Relaxed structures from a DFT study of one Sb atom on free-standing graphene with a six-atom hole (one ring)

They can include metastable forms and reference structures, such as a clean host or a free molecule. Learned potentials proposed many of the starting structures, and made any amorphous part.

A slab (C66Sb, net moment 1 μB), relaxed in r2SCAN+rVV10:
67
Lattice="14.7285 0 0 -7.3642 12.7552 0 0 0 14" pbc="T T F"
C 8.576 0.692 6.733
C 11.045 0.702 6.693
C 7.349 1.397 6.747
C 9.805 1.405 6.714
C 2.517 1.458 6.726
C 12.19 1.455 6.667
C 2.449 2.827 6.724
C 7.352 2.819 6.749
C 9.809 2.818 6.717
C 12.262 2.823 6.681
C -0.007 2.921 6.688
C -1.23 3.539 6.689
C 1.215 3.543 6.708
C 3.681 3.537 6.747
C 8.576 3.527 6.74
C 11.029 3.531 6.706
C 11.038 4.948 6.727
C -1.232 4.96 6.713
C 1.219 4.965 6.727
C -2.465 5.66 6.729
C -0.007 5.665 6.729
C -0.007 7.085 6.748
C 2.447 11.322 6.744
C 4.849 11.283 6.735
C 1.212 12.033 6.74
C 3.69 12.024 6.721
C 3.652 0.689 6.774
C 6.121 0.689 6.765
C 4.893 1.401 6.769
C 4.896 2.817 6.757
C 6.129 3.527 6.759
C 6.13 4.941 6.772
C 8.58 4.938 6.757
C 3.678 4.957 6.756
C 7.356 5.644 6.781
C 9.813 5.649 6.753
C 2.453 5.667 6.751
C 4.904 5.661 6.776
C -2.463 7.071 6.752
C 2.453 7.08 6.77
C 4.907 7.075 6.799
C 7.359 7.062 6.816
C 9.818 7.058 6.78
C -3.689 7.771 6.778
C -1.233 7.786 6.755
C 1.219 7.79 6.762
C 3.68 7.783 6.798
C 6.141 7.782 6.831
C 8.587 7.76 6.819
C -3.688 9.191 6.801
C -1.234 9.199 6.766
C 1.218 9.202 6.763
C 3.678 9.202 6.798
C -2.469 9.905 6.786
C -0.01 9.906 6.76
C 2.453 9.91 6.767
C 4.917 9.913 6.814
C -2.49 11.319 6.791
C -0.018 11.327 6.755
C -3.74 12.009 6.819
C -1.251 12.03 6.767
C 6.163 9.2 6.879
C 8.584 9.165 6.881
C -4.911 9.894 6.853
C -4.949 11.295 6.879
C 7.384 9.878 6.962
Sb 7.728 11.944 7.333

A slab (C66Sb, net moment 1 μB), relaxed in r2SCAN+rVV10:
67
Lattice="14.7285 0 0 -7.3642 12.7552 0 0 0 14" pbc="T T F"
C 3.698 0.72 6.691
C 6.152 0.711 6.733
C 4.93 1.429 6.716
C 2.551 1.471 6.689
C 2.479 2.84 6.707
C 4.928 2.843 6.729
C 0.022 2.925 6.723
C 1.242 3.55 6.721
C 3.708 3.555 6.725
C 6.157 3.553 6.746
C 1.241 4.973 6.743
C 3.7 4.974 6.747
C 9.837 5.664 6.748
C -2.446 7.079 6.742
C 9.833 7.082 6.733
C -3.671 7.789 6.727
C -1.216 7.792 6.746
C 8.599 7.796 6.737
C -3.668 9.211 6.711
C -1.216 9.207 6.741
C 8.586 9.224 6.716
C -4.897 9.933 6.69
C -2.446 9.92 6.718
C 7.365 9.857 6.732
C -4.817 11.301 6.667
C -2.439 11.334 6.71
C -3.668 12.047 6.683
C -1.216 12.049 6.732
C 8.592 0.707 6.782
C 7.373 1.419 6.756
C 9.821 1.418 6.802
C 7.378 2.842 6.755
C 9.831 2.83 6.784
C 12.288 2.782 6.814
C -1.211 3.524 6.769
C 8.602 3.547 6.763
C 11.065 3.519 6.786
C 11.062 4.948 6.76
C -1.214 4.954 6.763
C 6.154 4.967 6.757
C 8.602 4.961 6.754
C -2.446 5.662 6.758
C 0.009 5.665 6.753
C 2.472 5.68 6.753
C 4.923 5.68 6.766
C 7.378 5.672 6.757
C 0.008 7.087 6.756
C 2.469 7.093 6.774
C 4.918 7.095 6.794
C 7.374 7.096 6.76
C 1.232 7.795 6.771
C 3.692 7.803 6.798
C 6.148 7.803 6.793
C 1.228 9.208 6.784
C 3.687 9.226 6.832
C 6.144 9.231 6.812
C 0.004 9.916 6.761
C 2.454 9.92 6.819
C 0.003 11.339 6.759
C 2.445 11.333 6.824
C 1.222 12.048 6.786
C 11.042 0.71 6.854
C 12.274 1.378 6.877
C 4.904 9.954 6.88
C 3.663 12.033 6.884
C 4.88 11.35 6.964
Sb 6.497 12.68 7.334

A slab (C66Sb, net moment 1 μB), relaxed in r2SCAN+rVV10:
67
Lattice="14.7285 0 0 -7.3642 12.7552 0 0 0 14" pbc="T T F"
C 3.691 0.718 6.984
C 6.151 0.708 6.991
C 8.598 0.705 6.998
C 11.061 0.702 7.005
C 4.924 1.423 6.989
C 7.374 1.414 6.995
C 9.824 1.417 7.002
C 2.541 1.466 6.987
C 12.2 1.468 7.01
C 2.46 2.833 6.993
C 4.915 2.835 6.992
C 7.37 2.837 6.995
C 9.822 2.833 7.001
C 12.268 2.838 7.007
C -0.003 2.936 7.002
C 1.221 3.549 6.999
C 3.692 3.544 6.994
C 6.145 3.544 6.994
C 8.591 3.545 6.998
C -1.226 3.556 7.006
C 11.037 3.552 7.003
C -1.232 4.977 7.005
C 1.221 4.971 7
C 3.681 4.96 6.996
C 6.14 4.956 6.995
C 8.588 4.96 6.997
C 11.039 4.974 7.001
C -2.465 5.682 7.003
C -0.005 5.675 7.003
C 2.453 5.669 6.998
C 4.905 5.662 6.996
C 7.363 5.663 6.996
C 9.813 5.68 6.998
C -2.464 7.095 7.001
C -0.005 7.095 7.001
C 2.45 7.08 6.997
C 4.899 7.072 6.996
C 7.358 7.083 6.997
C 9.809 7.097 6.997
C -3.691 7.8 6.998
C -1.231 7.802 7.001
C 1.22 7.796 6.998
C 3.674 7.779 6.996
C 6.129 7.777 6.997
C 8.573 7.807 6.996
C -3.687 9.219 6.994
C -1.227 9.214 6.997
C 1.222 9.21 6.997
C 3.67 9.197 6.997
C 6.128 9.184 7
C 8.547 9.229 6.997
C -4.925 9.932 6.99
C -2.459 9.924 6.994
C -0.001 9.919 6.996
C 2.453 9.915 6.996
C 4.888 9.899 6.999
C 7.324 9.91 7.003
C -4.827 11.3 6.981
C -2.443 11.336 6.99
C 0.01 11.34 6.995
C 2.471 11.33 6.998
C 4.917 11.299 7.001
C -3.676 12.046 6.984
C -1.214 12.048 6.992
C 1.239 12.044 6.997
C 3.714 12.02 7.002
Sb 6.927 12.025 7.019

A slab (C66), relaxed in r2SCAN+rVV10:
66
Lattice="14.7285 0 0 -7.3642 12.7552 0 0 0 14" pbc="T T F"
C 12.187 1.449 6.95
C 12.259 2.82 6.949
C -0.009 2.912 6.95
C -1.233 3.534 6.949
C 3.673 0.701 7.013
C 6.132 0.695 7.005
C 8.577 0.695 6.984
C 11.036 0.701 6.964
C 2.523 1.45 6.996
C 4.907 1.41 7.006
C 7.355 1.404 6.992
C 9.802 1.41 6.97
C 2.45 2.82 6.981
C 4.902 2.823 6.999
C 7.355 2.825 6.993
C 9.807 2.823 6.97
C 1.214 3.534 6.965
C 3.681 3.534 6.991
C 6.132 3.533 7
C 8.577 3.533 6.987
C 11.028 3.534 6.963
C 6.13 4.946 7.009
C 8.579 4.946 7.002
C -1.235 4.957 6.964
C 1.216 4.957 6.972
C 3.674 4.952 6.994
C 11.035 4.952 6.98
C -2.468 5.66 6.98
C -0.01 5.659 6.972
C 2.448 5.66 6.987
C 4.899 5.657 7.008
C 7.355 5.651 7.016
C 9.81 5.657 7.002
C -2.465 7.073 7.002
C -0.01 7.079 6.989
C 2.446 7.073 6.997
C 4.897 7.069 7.018
C 7.355 7.071 7.032
C 9.813 7.069 7.024
C -3.69 7.777 7.023
C -1.234 7.784 7.002
C 1.214 7.784 6.996
C 3.67 7.778 7.011
C 6.129 7.773 7.032
C 8.58 7.773 7.04
C -3.683 9.196 7.037
C -1.232 9.197 7.014
C 1.213 9.197 7.001
C 3.664 9.196 7.011
C 6.131 9.196 7.037
C 7.354 9.818 7.05
C -4.915 9.91 7.05
C -2.462 9.907 7.029
C -0.01 9.904 7.007
C 2.443 9.907 7.001
C 4.895 9.91 7.018
C -4.842 11.281 7.046
C -2.458 11.319 7.027
C -0.01 11.326 7.004
C 2.438 11.32 6.991
C 4.822 11.28 7
C -3.691 12.029 7.031
C -1.232 12.035 7.012
C 1.213 12.035 6.991
C 3.672 12.029 6.983
C 8.578 9.196 7.051
